Relaxed crystal structures

Ir3Si2 (P-3m1), relaxed in LDA:
{"group": "P-3m1", "cell": {"a": 3.95, "c": 5.103}, "sites": [["Ir", "1a", 0, 0, 0], ["Ir", "2d", "1/3", "2/3", 0.3273], ["Si", "2d", "1/3", "2/3", 0.7963]]}
